Relaxed surfaces of ThTi6S14 (R-3)

Miller indices refer to the conventional cell with roughly a = 9.2 Å, c = 18.3 Å. A slab's termination, or an adsorbate's site, needn't be the most stable one. Unless it was free, the lattice is the bulk crystal's, which may come from another functional.

A (0001) slab (28 S, 2 Th and 12 Ti atoms), relaxed in r2SCAN+rVV10:
42
Lattice="9.3867 0 0 -4.6934 8.1291 0 0 0 24.7269" pbc="T T F"
S 3.977 0.766 7.845
S 0.769 2.297 7.774
S 6.735 3.061 7.845
S 3.368 4.302 7.845
S -3.089 6.314 7.774
S 2.32 7.647 7.774
S 0 5.419 7.934
Th 0 0 8.97
Ti 5.969 1.248 9.135
Ti 2.79 2.336 9.135
Ti 5.321 4.545 9.135
Ti -0.629 3.582 9.372
Ti 1.906 5.794 9.372
Ti -1.277 6.883 9.372
S 2.183 0.452 10.586
S 7.904 1.665 10.586
S 4.693 2.71 10.568
S 1.342 3.848 10.649
S -2.032 5.043 10.649
S 3.993 6.013 10.586
S 0.69 7.367 10.649
S 2.032 0.376 14.078
S 8.045 1.572 14.078
S 1.483 3.755 14.141
S -2.183 4.968 14.141
S 4.003 6.181 14.078
S 0.7 7.536 14.141
S 4.693 2.71 14.159
Ti 0.629 1.838 15.355
Ti -3.416 6.666 15.355
Ti 2.787 7.755 15.355
Ti 4.066 0.874 15.592
Ti 6.597 3.084 15.592
Ti 3.418 4.171 15.592
Th 0 5.419 15.757
S 0 0 16.792
S 6.019 1.117 16.882
S 2.652 2.358 16.882
S 5.41 4.654 16.882
S -0.769 3.123 16.953
S 2.374 5.901 16.953
S -1.604 7.234 16.953
